Relaxed point defects in NbPt2Zn (P4/mmm)

Each is one defect in a periodic cell, named by the atoms that it adds and removes. Nearby atoms may have rearranged, and its site needn't be the most stable one. Unless it was free, the lattice is the bulk crystal's, which may come from another functional.

One Zn vacancy (Nb12Pt24Zn11), relaxed in r2SCAN:
47
Lattice="-5.6842 0 7.5079 -2.8421 5.6842 -7.5079 -5.6842 0 -15.0158" pbc="T T T"
Pt -9.937 4.271 -16.969
Pt -7.112 4.273 -16.974
Nb -8.52 2.834 -15.003
Nb -5.69 2.851 -15.028
Pt -7.098 1.412 -13.058
Pt -12.8 4.271 -13.062
Pt -9.949 4.265 -13.032
Pt -7.1 4.259 -13.033
Zn -8.425 0 -11.261
Zn -5.684 2.742 -11.262
Zn -8.509 2.823 -11.261
Zn -11.386 2.861 -11.263
Pt -9.946 1.419 -9.491
Pt -7.095 1.413 -9.461
Pt -4.27 1.412 -9.466
Pt -9.945 4.266 -9.488
Pt -7.102 4.259 -9.484
Pt -4.269 4.259 -9.49
Nb -8.526 0 -7.508
Nb -5.679 0 -7.51
Nb -8.526 2.83 -7.508
Nb -2.848 2.834 -7.521
Nb -5.678 2.851 -7.495
Pt -9.958 1.413 -5.554
Pt -4.256 4.273 -5.55
Pt -7.107 1.419 -5.524
Pt -4.257 1.425 -5.526
Pt -9.951 4.259 -5.532
Pt -7.107 4.266 -5.528
Zn -8.628 0 -3.755
Zn -5.69 0 -3.752
Zn -2.842 0 -3.754
Zn -8.544 2.823 -3.755
Zn -5.667 2.861 -3.753
Zn -2.842 2.943 -3.754
Pt -7.103 1.419 -1.98
Pt -4.26 1.426 -1.976
Pt -1.427 1.425 -1.982
Pt -7.104 4.265 -1.983
Nb -8.524 0 0.004
Nb -5.684 0 0
Nb -2.844 0 -0.004
Nb -0.005 0 0.002
Nb -5.684 2.854 0
Pt -7.109 1.426 1.976
Pt -4.265 1.419 1.98
Zn -5.679 0 3.752
